Relaxed structures from a DFT study of the 180° domain wall on (11-20) in wurtzite AlN

They can include metastable forms and reference structures, such as a clean host or a free molecule. Learned potentials proposed many of the starting structures, and made any amorphous part.

The unit cell (AlN), relaxed in r2SCAN+rVV10:
{"group": "P6_3mc", "cell": {"a": 3.197, "c": 4.882}, "sites": [["Al", "2b", "1/3", "2/3", 0.0549], ["N", "2b", "1/3", "2/3", 0.4451]]}

The unit cell (AlN), relaxed in LDA:
{"group": "P6_3mc", "cell": {"a": 3.181, "c": 4.843}, "sites": [["Al", "2b", "1/3", "2/3", 0.0542], ["N", "2b", "1/3", "2/3", 0.4458]]}

The unit cell (AlN), relaxed in HSE06:
{"group": "P6_3mc", "cell": {"a": 3.198, "c": 4.874}, "sites": [["Al", "2b", "1/3", "2/3", 0.0546], ["N", "2b", "1/3", "2/3", 0.4454]]}

The unit cell (AlN), relaxed in r2SCAN:
{"group": "P6_3mc", "cell": {"a": 3.2, "c": 4.89}, "sites": [["Al", "2b", "1/3", "2/3", 0.0551], ["N", "2b", "1/3", "2/3", 0.4449]]}

The unit cell (AlN), relaxed in PBEsol:
{"group": "P6_3mc", "cell": {"a": 3.206, "c": 4.883}, "sites": [["Al", "2b", "1/3", "2/3", 0.0543], ["N", "2b", "1/3", "2/3", 0.4457]]}
